Relaxed structures from a DFT study of one H2O molecule in amorphous SiOₓ with x = 1.5 (modelled as Si44O66)

They can include metastable forms, forms that only their symmetry keeps from distorting, and reference structures, such as a clean host or a free molecule. Many lattices were held, and may come from another functional. Learned potentials proposed many of the starting structures, and made any amorphous part.

A cell of the film with one added H2O (2 H, 67 O and 44 Si atoms), relaxed in r2SCAN+rVV10:
113
Lattice="11.9118 0.0779 0.0449 0.0777 11.8658 0.1888 0.0449 0.1892 12.0088" pbc="T T T"
O 3.482 1.676 0.131
Si 9.979 3.262 0.245
O 10.409 9.298 0.21
O 1.742 11.539 0.212
O 6.234 8.858 0.265
O 6.096 1.242 0.407
O 8.867 4.407 0.635
O 2.97 5.188 0.615
O 1.735 7.504 0.713
O 5.016 3.604 0.887
Si 7.299 9.9 1.019
Si 8.608 5.941 1.1
O 9.98 6.842 1.18
Si 10.617 8.326 1.532
Si 1.935 10.654 1.575
Si 3.915 4.469 1.703
Si 6.462 11.929 1.692
Si 1.044 8.479 1.819
O 3.562 10.446 1.755
O 0.673 2.759 1.942
Si 10.972 2.635 2.201
O 7.871 6.005 2.549
O 7.483 0.626 2.602
O 4.702 5.536 2.618
O 3.032 3.6 2.733
O 9.782 8.974 2.787
Si 4.569 11.229 2.79
O 10.744 1.196 2.938
O 1.436 11.538 2.857
Si 8.156 9.16 3.103
O 3.752 0.69 3.183
Si 1.684 2.87 3.228
O 10.49 3.832 3.22
O 1.62 8.126 3.316
Si 2.185 0.659 3.714
Si 7.569 7.029 3.792
O 4.839 10.213 4.048
Si 4.76 5.929 4.189
O 6.037 6.914 4.314
O 7.929 10.312 4.256
Si 8.071 11.945 4.258
Si 10.192 0.733 4.422
O 0.928 3.751 4.39
Si 11.255 4.199 4.627
O 3.373 6.625 4.628
Si 2.459 7.966 4.708
O 11.087 5.79 4.835
O 8.547 6.617 5.025
O 7.065 0.791 5.227
O 4.989 4.672 5.164
Si 3.92 9.713 5.318
O 11.204 11.427 5.269
O 8.45 3.025 5.743
Si 10.016 6.678 5.661
O 10.625 8.181 5.715
Si 10.056 2.627 5.827
O 3.843 2.451 5.937
O 1.371 7.841 5.917
Si 2.403 11.456 5.966
Si 7.074 2.206 6.074
Si 5.127 3.437 6.182
O 5.012 9.172 6.427
Si 0.208 10.843 6.508
Si 11.947 8.604 6.613
Si 3.087 1.407 6.938
O 9.943 6.101 7.181
O 10.453 2.224 7.358
O 1.872 2.24 7.648
O 7.026 1.884 7.667
O 5.122 3.91 7.755
O 11.543 11.651 7.903
Si 5.411 9.079 7.985
O 4.191 1.001 8.082
O 11.667 7.895 8.081
O 8.891 0.218 8.163
Si 10.4 0.864 8.244
O 6.998 9.288 8.292
Si 10.379 6.97 8.482
O 4.905 7.676 8.616
O 1.796 9.609 8.6
O 4.556 10.245 8.739
Si 7.57 0.928 8.826
O 9.131 7.883 8.899
H 2.733 9.659 8.852
Si 1.799 2.922 9.115
H 1.407 8.864 9.08
O 0.538 3.917 9.204
Si 4.696 3.973 9.312
Si 4.801 11.743 9.3
O 3.089 3.857 9.396
Si 8.019 8.866 9.523
O 6.401 11.88 9.518
O 10.756 5.981 9.685
O 10.686 1.331 9.77
O 5.165 5.394 9.899
O 8.105 1.741 10.122
Si 4.896 6.972 10.097
O 1.762 1.716 10.195
O 8.835 10.136 10.182
Si 11.904 5.061 10.338
O 5.287 2.852 10.357
O 3.908 11.84 10.634
O 1.16 5.941 10.845
O 3.43 7.222 10.754
Si 9.525 1.567 10.909
Si 2.677 0.847 11.197
Si 6.739 7.861 11.221
O 11.265 4.227 11.545
Si 2.343 6.548 11.748
Si 9.219 10.453 11.747
Si 5.021 2.494 11.934
O 9.609 12.03 11.949
O 7.655 6.765 12.004

A cell of the film with one added H2O (2 H, 67 O and 44 Si atoms), relaxed in r2SCAN+rVV10:
113
Lattice="11.9118 0.0779 0.0449 0.0777 11.8658 0.1888 0.0449 0.1892 12.0088" pbc="T T T"
O 3.479 1.688 0.143
O 10.388 9.321 0.188
O 1.761 11.532 0.214
Si 9.942 3.25 0.25
O 6.203 8.812 0.274
O 6.102 1.217 0.39
O 3.028 5.15 0.615
O 8.839 4.401 0.665
O 1.754 7.44 0.782
O 5.063 3.552 0.958
Si 7.268 9.857 1.011
Si 8.602 5.95 1.088
O 9.966 6.857 1.146
Si 10.609 8.342 1.499
Si 1.946 10.638 1.571
Si 3.94 4.443 1.732
Si 6.459 11.889 1.662
Si 1.034 8.471 1.813
O 3.569 10.43 1.77
O 0.668 2.792 1.931
Si 10.969 2.654 2.202
O 7.541 0.543 2.514
H 6.651 3.193 2.536
O 4.731 5.504 2.647
O 7.89 6.01 2.559
O 3.039 3.585 2.753
O 9.783 8.979 2.766
Si 4.572 11.233 2.795
O 1.434 11.516 2.855
O 10.782 1.216 2.952
Si 8.162 9.17 3.102
O 3.74 0.69 3.178
Si 1.676 2.867 3.223
O 10.487 3.849 3.226
H 7.665 4.086 3.258
O 1.549 8.166 3.342
O 7.158 3.265 3.359
Si 2.172 0.652 3.704
Si 7.576 7.047 3.805
O 4.851 10.231 4.062
Si 4.755 5.946 4.207
Si 8.084 11.96 4.212
O 6.043 6.922 4.313
O 7.95 10.321 4.255
Si 10.186 0.759 4.42
O 0.93 3.744 4.392
Si 11.261 4.199 4.637
O 3.36 6.67 4.572
Si 2.442 8 4.697
O 11.1 5.792 4.842
O 8.553 6.6 5.027
O 7.067 0.833 5.144
O 4.928 4.744 5.25
Si 3.917 9.726 5.316
O 11.191 11.45 5.284
Si 10.024 6.677 5.662
O 10.624 8.187 5.688
O 8.484 3.056 5.828
O 3.859 2.459 5.941
Si 10.073 2.632 5.852
O 1.383 7.878 5.939
Si 7.075 2.241 6.004
Si 2.411 11.472 5.977
Si 5.136 3.459 6.191
O 4.985 9.149 6.423
Si 0.2 10.864 6.502
Si 11.928 8.615 6.598
Si 3.098 1.428 6.946
O 9.966 6.118 7.186
O 10.526 2.203 7.361
O 6.99 1.823 7.585
O 1.872 2.255 7.646
O 5.139 3.889 7.778
O 11.572 11.626 7.94
Si 5.368 9.076 7.99
O 8.909 0.226 8.143
O 4.175 1.018 8.107
O 11.656 7.946 8.073
Si 10.42 0.856 8.258
O 6.966 9.255 8.286
Si 10.393 6.995 8.488
O 4.86 7.673 8.617
O 4.542 10.265 8.714
Si 7.563 0.93 8.773
O 9.122 7.875 8.905
Si 1.802 2.919 9.121
O 0.535 3.905 9.224
Si 4.697 3.971 9.323
Si 4.805 11.74 9.297
O 3.09 3.852 9.408
Si 7.992 8.85 9.513
O 6.409 11.882 9.506
O 10.791 6.01 9.684
O 10.677 1.322 9.79
O 5.157 5.396 9.904
O 8.095 1.784 10.051
Si 4.867 6.97 10.095
O 1.773 1.698 10.19
O 8.796 10.131 10.163
O 5.292 2.867 10.382
Si 11.899 5.053 10.353
O 3.943 11.851 10.655
O 3.417 7.206 10.781
Si 9.479 1.571 10.891
O 1.161 5.886 10.913
Si 2.694 0.845 11.2
Si 6.715 7.838 11.209
O 11.205 4.222 11.529
Si 9.174 10.448 11.726
Si 2.355 6.513 11.781
Si 5.027 2.478 11.944
O 9.52 12.033 11.926
O 7.627 6.74 12

A cell of the film with one added H2O (2 H, 67 O and 44 Si atoms), relaxed in r2SCAN+rVV10:
113
Lattice="11.9118 0.0779 0.0449 0.0777 11.8658 0.1888 0.0449 0.1892 12.0088" pbc="T T T"
O 3.49 1.676 0.131
Si 9.972 3.269 0.244
O 10.393 9.293 0.198
O 1.762 11.534 0.215
O 6.237 8.847 0.263
O 6.106 1.239 0.396
O 2.964 5.169 0.637
O 8.845 4.393 0.652
O 1.726 7.472 0.744
O 5.024 3.593 0.899
Si 7.291 9.895 1.018
Si 8.598 5.936 1.097
O 9.972 6.838 1.182
Si 10.606 8.326 1.52
Si 1.941 10.645 1.573
Si 3.924 4.458 1.712
Si 6.463 11.929 1.681
Si 1.029 8.479 1.811
O 3.564 10.427 1.775
O 0.68 2.763 1.947
Si 10.977 2.64 2.195
O 7.857 6.01 2.543
O 7.486 0.622 2.589
O 4.716 5.527 2.622
O 3.046 3.592 2.756
O 9.778 8.981 2.778
Si 4.575 11.233 2.787
O 10.747 1.199 2.93
O 1.435 11.526 2.859
Si 8.153 9.165 3.101
O 3.747 0.686 3.184
Si 1.693 2.86 3.228
O 10.507 3.832 3.225
O 1.58 8.156 3.329
Si 2.182 0.646 3.712
Si 7.57 7.033 3.789
O 4.868 10.232 4.054
Si 4.766 5.935 4.187
O 6.04 6.922 4.317
O 7.932 10.317 4.256
Si 8.065 11.95 4.25
Si 10.184 0.739 4.409
O 0.943 3.747 4.404
Si 11.257 4.189 4.638
O 3.368 6.645 4.589
Si 2.473 7.997 4.679
O 11.106 5.78 4.849
O 8.56 6.609 5.009
O 7.059 0.808 5.21
O 4.977 4.69 5.177
Si 3.945 9.72 5.312
O 11.205 11.432 5.253
Si 10.023 6.676 5.654
O 10.648 8.178 5.667
Si 10.053 2.618 5.83
O 8.452 3.029 5.75
O 3.824 2.47 5.94
O 1.412 7.855 5.931
H 1.883 4.598 6.03
Si 2.425 11.456 5.977
Si 7.064 2.218 6.071
Si 5.11 3.454 6.197
O 5.011 9.143 6.419
Si 0.209 10.854 6.479
Si 11.945 8.602 6.582
H 1.919 5.97 6.716
O 1.993 5.021 6.895
Si 3.091 1.418 6.951
O 9.946 6.133 7.18
O 10.472 2.197 7.348
O 7.033 1.876 7.658
O 1.854 2.207 7.66
O 5.125 3.905 7.77
O 11.559 11.621 7.903
Si 5.391 9.078 7.989
O 8.898 0.208 8.148
O 4.203 1.02 8.082
O 11.687 7.921 8.052
Si 10.409 0.843 8.242
O 6.987 9.271 8.291
Si 10.405 6.997 8.48
O 4.883 7.678 8.622
O 4.549 10.267 8.695
Si 7.576 0.92 8.816
O 9.164 7.919 8.9
Si 1.79 2.92 9.117
O 0.504 3.868 9.256
Si 4.685 3.973 9.321
Si 4.804 11.74 9.289
O 3.088 3.823 9.437
Si 8.018 8.871 9.518
O 6.407 11.879 9.512
O 10.785 6.004 9.674
O 10.695 1.302 9.768
O 5.149 5.396 9.904
O 8.12 1.738 10.106
Si 4.889 6.975 10.102
O 1.76 1.695 10.191
O 8.812 10.155 10.182
Si 11.909 5.065 10.347
O 5.306 2.861 10.361
O 3.925 11.845 10.632
O 1.182 5.922 10.848
O 3.451 7.224 10.806
Si 9.534 1.564 10.903
Si 2.689 0.847 11.191
Si 6.742 7.855 11.211
O 11.239 4.28 11.573
Si 9.207 10.459 11.745
Si 2.348 6.535 11.764
Si 5.029 2.494 11.93
O 7.658 6.756 11.991
O 9.604 12.034 11.955

A cell of the film with one added H2O (2 H, 67 O and 44 Si atoms), relaxed in r2SCAN+rVV10:
113
Lattice="11.9118 0.0779 0.0449 0.0777 11.8658 0.1888 0.0449 0.1892 12.0088" pbc="T T T"
O 3.482 1.674 0.117
Si 9.944 3.279 0.202
O 10.39 9.267 0.192
O 1.75 11.529 0.208
O 6.236 8.871 0.251
O 6.097 1.225 0.393
O 8.83 4.392 0.662
O 3.02 5.211 0.656
O 1.704 7.478 0.718
O 5.029 3.579 0.908
Si 7.299 9.895 1.027
Si 8.591 5.928 1.12
O 9.971 6.823 1.195
Si 10.604 8.311 1.524
Si 1.925 10.638 1.568
Si 3.944 4.457 1.728
Si 6.453 11.921 1.687
Si 1.025 8.467 1.81
O 3.548 10.417 1.766
O 0.674 2.773 1.921
Si 10.965 2.665 2.157
O 7.443 0.632 2.619
O 7.875 5.997 2.582
O 3.04 3.589 2.744
O 4.749 5.499 2.655
O 9.779 8.978 2.779
Si 4.561 11.222 2.775
O 1.422 11.527 2.848
O 10.725 1.225 2.897
Si 8.157 9.155 3.111
O 3.739 0.683 3.164
Si 1.677 2.869 3.212
O 10.495 3.856 3.193
O 1.608 8.126 3.308
Si 2.173 0.654 3.694
Si 7.576 7.027 3.817
O 4.862 10.227 4.045
Si 4.776 5.931 4.212
O 6.04 6.932 4.334
O 7.937 10.315 4.261
Si 8.06 11.948 4.26
Si 10.176 0.759 4.375
O 0.922 3.745 4.38
Si 11.251 4.202 4.607
O 3.373 6.624 4.614
Si 2.47 7.973 4.683
O 11.089 5.787 4.85
O 8.543 6.604 5.059
O 5.007 4.696 5.211
O 11.208 11.465 5.221
O 7.079 0.791 5.254
Si 3.942 9.704 5.302
Si 10.021 6.68 5.672
O 10.624 8.188 5.67
Si 10.047 2.631 5.799
O 8.442 3.048 5.752
O 3.832 2.48 5.947
O 1.388 7.885 5.905
Si 2.425 11.458 5.955
Si 7.077 2.209 6.094
Si 5.128 3.443 6.207
O 5.015 9.139 6.411
Si 0.206 10.878 6.448
Si 11.938 8.636 6.554
Si 3.079 1.42 6.932
O 9.982 6.144 7.211
O 10.446 2.21 7.327
O 1.846 2.226 7.643
O 7.068 1.901 7.695
O 5.139 3.909 7.78
O 11.564 11.651 7.874
O 11.685 8 8.042
Si 5.38 9.067 7.984
O 8.898 0.184 8.118
O 4.181 1.012 8.072
Si 10.397 0.851 8.216
O 6.971 9.273 8.305
Si 10.431 7.058 8.491
H 8.934 4.473 8.585
O 4.891 7.659 8.615
O 4.509 10.243 8.682
Si 7.57 0.86 8.808
O 9.167 7.951 8.893
Si 1.778 2.908 9.112
O 0.518 3.906 9.2
Si 4.683 3.974 9.327
Si 4.772 11.717 9.266
O 3.081 3.823 9.389
H 7.937 3.681 9.453
O 8.598 4.388 9.49
Si 8.01 8.875 9.527
O 6.379 11.837 9.46
O 10.67 1.315 9.742
O 10.872 6.1 9.684
O 5.123 5.394 9.924
O 8.082 1.631 10.137
Si 4.89 6.98 10.106
O 1.744 1.698 10.191
O 8.788 10.17 10.195
Si 11.921 5.075 10.334
O 5.304 2.861 10.364
O 3.907 11.84 10.617
O 3.448 7.248 10.798
Si 9.527 1.546 10.902
O 1.232 5.856 10.871
Si 2.679 0.84 11.187
Si 6.743 7.855 11.223
O 11.217 4.267 11.519
Si 2.368 6.54 11.768
Si 9.217 10.455 11.756
Si 5.025 2.486 11.935
O 7.633 6.772 12.046
O 9.652 12.02 11.962

A cell of the film with one added H2O (2 H, 67 O and 44 Si atoms), relaxed in r2SCAN+rVV10:
113
Lattice="11.9118 0.0779 0.0449 0.0777 11.8658 0.1888 0.0449 0.1892 12.0088" pbc="T T T"
O 3.476 1.664 0.164
O 10.355 9.278 0.23
Si 9.91 3.257 0.295
O 6.182 8.869 0.277
O 1.742 11.507 0.263
O 6.084 1.253 0.429
O 2.899 5.141 0.63
O 8.789 4.393 0.687
O 1.657 7.447 0.761
O 5 3.621 0.885
Si 7.254 9.912 1.016
Si 8.534 5.929 1.148
O 9.909 6.829 1.203
Si 6.348 0.067 1.521
Si 10.551 8.31 1.555
Si 1.907 10.609 1.621
Si 3.87 4.443 1.706
Si 0.978 8.447 1.849
O 3.533 10.402 1.809
O 0.633 2.7 1.916
Si 10.931 2.619 2.234
O 7.439 0.631 2.623
O 4.61 5.525 2.642
O 7.805 6.001 2.601
O 3.022 3.513 2.708
O 9.713 8.962 2.805
Si 4.537 11.218 2.821
O 10.701 1.156 2.932
O 1.4 11.486 2.906
Si 8.086 9.171 3.103
O 3.703 0.668 3.216
Si 1.641 2.846 3.196
O 10.494 3.781 3.285
O 1.547 8.106 3.352
Si 2.135 0.638 3.742
Si 7.47 7.058 3.809
O 4.827 10.215 4.086
Si 4.678 5.923 4.21
O 0.93 3.805 4.314
O 5.931 6.936 4.312
O 7.874 10.315 4.267
Si 8.025 11.945 4.278
Si 10.143 0.741 4.426
Si 11.264 4.252 4.703
O 10.903 5.837 4.677
O 3.282 6.595 4.673
Si 2.405 7.963 4.73
O 8.421 6.716 5.079
O 7.017 0.793 5.245
O 4.934 4.671 5.187
Si 3.897 9.689 5.334
O 11.159 11.443 5.293
Si 9.933 6.714 5.617
O 8.407 3.029 5.75
O 10.578 8.207 5.684
Si 10.022 2.649 5.808
O 3.785 2.467 5.983
O 1.334 7.898 5.961
Si 2.38 11.44 6.007
Si 7.037 2.209 6.089
Si 5.087 3.439 6.208
H 1.344 4.441 6.403
O 4.965 9.121 6.444
Si 0.155 10.863 6.522
O 0.452 4.758 6.608
Si 11.868 8.614 6.614
Si 3.058 1.397 6.98
O 9.897 6.123 7.134
O 10.433 2.239 7.346
H 0.194 4.312 7.436
O 6.992 1.888 7.683
O 1.831 2.225 7.695
O 5.078 3.919 7.781
O 11.534 11.675 7.937
Si 5.346 9.061 8.012
O 4.151 1.015 8.136
O 11.584 7.938 8.082
O 8.871 0.234 8.177
Si 10.373 0.894 8.255
O 6.941 9.247 8.317
Si 10.331 6.96 8.456
O 4.832 7.667 8.654
O 4.513 10.259 8.716
Si 7.539 0.929 8.838
O 9.062 7.814 8.932
Si 1.783 2.867 9.185
O 0.496 3.841 9.268
Si 4.663 3.969 9.341
Si 4.775 11.724 9.32
O 3.053 3.83 9.436
Si 7.966 8.826 9.542
O 6.379 11.871 9.524
O 10.743 5.925 9.61
O 10.651 1.378 9.778
O 5.109 5.391 9.934
O 8.066 1.746 10.135
Si 4.833 6.971 10.135
O 1.752 1.655 10.244
O 8.801 10.098 10.177
O 5.266 2.846 10.372
Si 11.848 5.038 10.364
O 3.916 11.815 10.68
O 3.379 7.204 10.814
Si 9.485 1.57 10.925
O 1.11 5.905 10.86
Si 2.685 0.807 11.252
Si 6.681 7.852 11.252
O 11.168 4.249 11.571
Si 9.178 10.436 11.739
Si 2.28 6.518 11.777
O 9.585 12.01 11.924
Si 5.008 2.497 11.951
O 7.573 6.752 12.058

A cell of the film with one added H2O (2 H, 67 O and 44 Si atoms), relaxed in r2SCAN+rVV10:
113
Lattice="11.9118 0.0779 0.0449 0.0777 11.8658 0.1888 0.0449 0.1892 12.0088" pbc="T T T"
O 3.497 1.676 0.133
Si 10.017 3.282 0.221
O 10.397 9.297 0.186
O 1.744 11.56 0.213
O 6.271 8.855 0.29
O 6.114 1.262 0.406
O 8.883 4.412 0.598
O 2.955 5.198 0.635
O 1.739 7.524 0.666
O 5.015 3.617 0.866
Si 7.306 9.927 1.044
Si 8.637 5.951 1.052
O 10.02 6.834 1.159
Si 6.387 0.09 1.516
Si 10.635 8.33 1.505
Si 1.943 10.668 1.57
Si 3.917 4.466 1.7
Si 1.062 8.489 1.786
O 3.57 10.466 1.755
O 0.68 2.788 1.946
Si 10.977 2.673 2.213
O 7.864 6.033 2.478
O 7.483 0.635 2.619
O 4.731 5.521 2.605
O 3.047 3.594 2.739
O 9.803 8.966 2.767
Si 4.572 11.256 2.791
O 10.739 1.226 2.927
O 1.433 11.53 2.863
Si 8.183 9.181 3.099
O 3.738 0.699 3.199
Si 1.69 2.876 3.234
O 10.512 3.864 3.25
O 1.661 8.119 3.271
Si 2.17 0.66 3.721
Si 7.581 7.042 3.735
O 4.861 10.24 4.045
Si 4.799 5.916 4.172
O 6.063 6.918 4.284
O 7.977 10.318 4.263
Si 8.096 11.959 4.274
Si 10.191 0.835 4.448
O 0.948 3.744 4.411
O 3.412 6.616 4.6
Si 11.269 4.162 4.682
Si 2.511 7.961 4.655
O 8.579 6.595 4.942
O 11.12 5.753 4.957
O 7.048 0.757 5.244
O 5.041 4.67 5.157
Si 3.947 9.719 5.308
O 11.185 11.492 5.311
Si 10.018 6.724 5.614
O 10.665 8.205 5.592
O 8.469 2.958 5.795
O 3.857 2.461 5.916
O 1.423 7.816 5.862
Si 10.101 2.652 5.98
Si 2.411 11.462 5.986
Si 7.083 2.168 6.097
Si 5.153 3.43 6.175
O 5.034 9.165 6.412
Si 11.989 8.602 6.487
Si 0.2 10.822 6.483
Si 3.115 1.424 6.932
O 10.84 1.744 7.149
O 9.822 6.326 7.194
H 9.645 4.752 7.576
O 7.013 1.858 7.692
O 1.909 2.264 7.652
O 9.849 3.8 7.724
O 5.114 3.911 7.747
O 11.727 7.958 7.981
Si 5.425 9.097 7.977
O 11.52 11.258 8.035
O 8.889 0.193 8.123
O 4.215 1.019 8.074
Si 10.465 0.625 8.238
H 10.706 3.762 8.191
O 7.023 9.313 8.279
Si 10.429 7.135 8.486
O 4.952 7.681 8.605
O 4.569 10.263 8.705
Si 7.588 0.903 8.835
O 9.252 8.067 9.006
Si 1.82 2.942 9.113
O 0.52 3.921 9.167
Si 4.706 3.986 9.306
Si 4.808 11.743 9.289
O 3.09 3.897 9.409
Si 8.027 8.969 9.544
O 6.405 11.88 9.544
O 10.823 6.037 9.591
O 10.71 1.25 9.721
O 5.207 5.399 9.885
O 8.148 1.705 10.127
Si 4.943 6.98 10.085
O 1.764 1.75 10.208
O 8.779 10.267 10.225
O 5.286 2.855 10.346
Si 11.935 5.112 10.307
O 3.896 11.854 10.612
O 1.217 5.947 10.8
O 3.495 7.215 10.772
Si 9.584 1.557 10.886
Si 2.685 0.861 11.195
Si 6.773 7.893 11.207
O 11.267 4.294 11.504
Si 2.378 6.56 11.734
Si 9.226 10.506 11.787
Si 5.032 2.5 11.924
O 7.725 6.786 11.928
O 9.674 12.065 11.997

A cell of the film with one added H2O (2 H, 67 O and 44 Si atoms), relaxed in r2SCAN+rVV10:
113
Lattice="12.0841 -0.2065 0.1246 -0.2069 12.0452 -0.0414 0.1246 -0.0413 11.9298" pbc="T T T"
Si 6.687 8.318 0.143
O 4.639 4.873 0.283
Si 9.585 11.249 0.469
Si 4.154 3.366 0.609
Si 3.238 8.497 0.713
O 10.592 3.917 0.874
Si 8.811 8.297 1.048
O 2.615 3.407 1.098
Si 0.724 7.145 1.18
O 9.414 9.801 1.167
H 8.477 4.837 1.334
O 1.141 5.589 1.26
O 9.75 0.368 1.594
O 1.962 8.086 1.634
O 5.113 2.891 1.83
Si 5.227 8.759 1.812
Si 1.677 4.297 2.077
O 8.266 4.575 2.241
O 11.534 7.225 2.234
Si 10.866 3.341 2.414
O 5.618 10.222 2.418
O 0.413 3.352 2.459
H 7.472 5.066 2.52
O 8.943 7.65 2.529
O 5.554 7.516 2.827
Si 10 1.233 2.933
Si 10.287 7.106 3.282
O 3.588 11.699 3.31
Si 5.584 3.301 3.355
O 5.851 4.959 3.473
Si 5.094 11.154 3.611
O 8.602 1.51 3.695
O 10.924 0.334 3.923
O 6.283 0.35 3.886
Si 5.208 6.404 3.932
Si 10.199 4.936 4.035
Si 2.589 4.953 4.094
O 3.6 6.269 4.057
O 1.091 11.716 4.147
Si 7.087 1.744 4.215
Si 2.775 0.224 4.482
O 2.765 1.834 4.468
O 10.665 8.074 4.523
Si 3.739 3.1 4.811
O 5.003 10.223 4.948
O 11.498 5.124 5.045
Si 11.734 11.776 4.968
O 8.995 4.533 5.105
O 5.836 6.908 5.317
Si 0.844 5.008 5.57
O 11.218 10.391 5.595
Si 10.745 8.878 5.915
O 3.125 11.793 5.906
O 0.077 0.982 6.093
O 0.794 3.525 6.237
Si 4.344 10.794 6.337
O 10.327 2.646 6.402
O 4.074 3.176 6.417
Si 7.184 2.227 6.539
Si 9.032 3.646 6.483
O 1.141 6.098 6.712
O 7.91 10.482 6.79
Si 11.814 2.209 6.86
Si 6.189 7.187 6.86
O 11.824 8.156 6.928
O 7.636 7.893 6.958
O 2.382 8.353 7.141
Si 8.733 9.089 7.106
O 5.514 11.659 7.063
O 7.909 0.987 7.381
Si 1.011 7.54 7.397
Si 5.124 2.859 7.633
O 6.313 5.751 7.57
O 5.027 8.045 7.606
Si 7.041 11.592 7.593
Si 3.74 9.05 7.688
O 9.24 4.537 7.838
O 11.96 2.072 8.456
O 4.452 1.789 8.677
Si 5.815 4.762 8.756
O 0.9 7.224 8.98
O 10.914 10.427 9.117
O 3.499 9.556 9.209
O 6.997 11.325 9.182
Si 9.606 9.389 9.255
Si 8.732 4.744 9.365
O 7.18 4.304 9.556
Si 0.46 1.676 9.716
O 4.807 5.596 9.732
O 8.841 6.334 9.665
O 2.071 1.93 9.849
Si 3.629 1.502 10.046
O 1.216 10.637 10.079
Si 0.011 6.727 10.233
Si 11.883 11.23 10.165
Si 9.971 7.334 10.298
Si 2.811 10.491 10.338
Si 7.837 10.472 10.267
O 3.698 -0.082 10.375
O 9.647 3.897 10.405
O 12.06 4.904 10.638
O 6.776 9.39 10.865
O 11.765 2.314 11.001
O 4.331 2.348 11.249
Si 11.053 3.751 11.216
Si 4.899 6.125 11.261
O 8.443 11.472 11.404
O 6.364 6.802 11.488
O 0.622 7.456 11.55
O 3.74 7.203 11.621
O 11.128 11.182 11.614
O 3.047 9.782 11.765
O 9.785 7.332 11.939

A cell of the film with one added H2O (2 H, 67 O and 44 Si atoms), relaxed in r2SCAN+rVV10:
113
Lattice="12.0841 -0.2065 0.1246 -0.2069 12.0452 -0.0414 0.1246 -0.0413 11.9298" pbc="T T T"
Si 6.679 8.275 0.147
O 4.504 4.872 0.295
Si 9.517 11.227 0.48
O 1.522 0.67 0.592
Si 4.136 3.34 0.636
Si 3.235 8.522 0.723
O 10.586 3.944 0.888
H 1.744 1.535 0.974
Si 8.793 8.299 1.069
O 2.607 3.306 1.199
O 1.248 5.578 1.224
Si 0.76 7.12 1.174
H 1.571 0.035 1.321
O 9.294 9.835 1.275
O 9.713 0.405 1.547
O 1.956 8.105 1.645
O 5.15 2.911 1.829
Si 5.232 8.774 1.813
Si 1.699 4.308 2.119
O 11.564 7.115 2.245
Si 10.853 3.346 2.408
O 5.625 10.242 2.415
O 0.397 3.412 2.505
O 8.966 7.595 2.52
O 5.559 7.546 2.842
Si 10.002 1.227 2.901
Si 10.307 7.086 3.285
O 3.602 11.728 3.305
Si 5.624 3.332 3.356
O 5.882 4.97 3.481
Si 5.107 11.17 3.611
O 8.624 1.529 3.696
O 10.928 0.305 3.866
O 6.3 0.364 3.894
Si 5.251 6.412 3.934
Si 10.217 4.936 4.093
Si 2.634 4.965 4.124
O 3.637 6.28 4.081
O 1.102 11.755 4.096
Si 7.107 1.755 4.228
Si 2.786 0.245 4.48
O 2.782 1.855 4.469
O 10.704 8.081 4.498
Si 3.781 3.105 4.816
O 4.992 10.24 4.946
Si 11.742 11.788 4.931
O 11.554 5.079 5.025
O 9.01 4.547 5.152
O 5.877 6.919 5.322
Si 0.886 4.989 5.601
O 11.254 10.397 5.565
Si 10.761 8.891 5.892
O 3.103 11.793 5.903
O 0.069 1.008 6.043
O 0.812 3.526 6.303
Si 4.334 10.805 6.34
O 4.091 3.178 6.425
O 10.338 2.671 6.453
Si 9.035 3.657 6.535
Si 7.192 2.233 6.564
O 1.136 6.11 6.719
O 7.901 10.498 6.758
Si 11.823 2.2 6.892
Si 6.204 7.209 6.866
O 11.826 8.167 6.918
O 7.654 7.911 6.971
O 5.505 11.685 7.045
O 2.388 8.361 7.129
Si 8.744 9.117 7.083
O 7.903 0.989 7.412
Si 1.014 7.556 7.397
O 6.314 5.78 7.595
O 5.036 8.071 7.598
Si 7.027 11.589 7.587
Si 5.132 2.877 7.654
Si 3.737 9.059 7.699
O 9.226 4.575 7.871
O 11.955 1.994 8.477
O 4.461 1.82 8.705
Si 5.809 4.787 8.772
O 0.905 7.239 8.978
O 10.921 10.472 9.101
Si 9.626 9.421 9.22
O 3.477 9.53 9.226
O 6.959 11.272 9.166
Si 8.72 4.774 9.404
O 7.168 4.334 9.583
O 4.782 5.6 9.747
O 8.84 6.36 9.722
Si 0.46 1.657 9.768
O 2.069 1.942 9.838
Si 3.615 1.492 10.054
O 1.197 10.611 10.093
Si 0.014 6.742 10.231
Si 7.82 10.43 10.246
Si 11.872 11.221 10.216
Si 9.989 7.383 10.289
Si 2.795 10.494 10.343
O 3.503 11.946 10.265
O 9.636 3.897 10.414
O 12.043 4.92 10.637
O 6.795 9.304 10.829
O 11.764 2.34 11.019
Si 11.039 3.769 11.223
O 4.305 2.318 11.284
Si 4.851 6.119 11.28
O 8.379 11.433 11.405
O 6.327 6.753 11.537
O 3.721 7.233 11.622
O 0.641 7.446 11.553
O 11.047 11.064 11.62
O 3.043 9.813 11.786
O 9.849 7.469 11.927
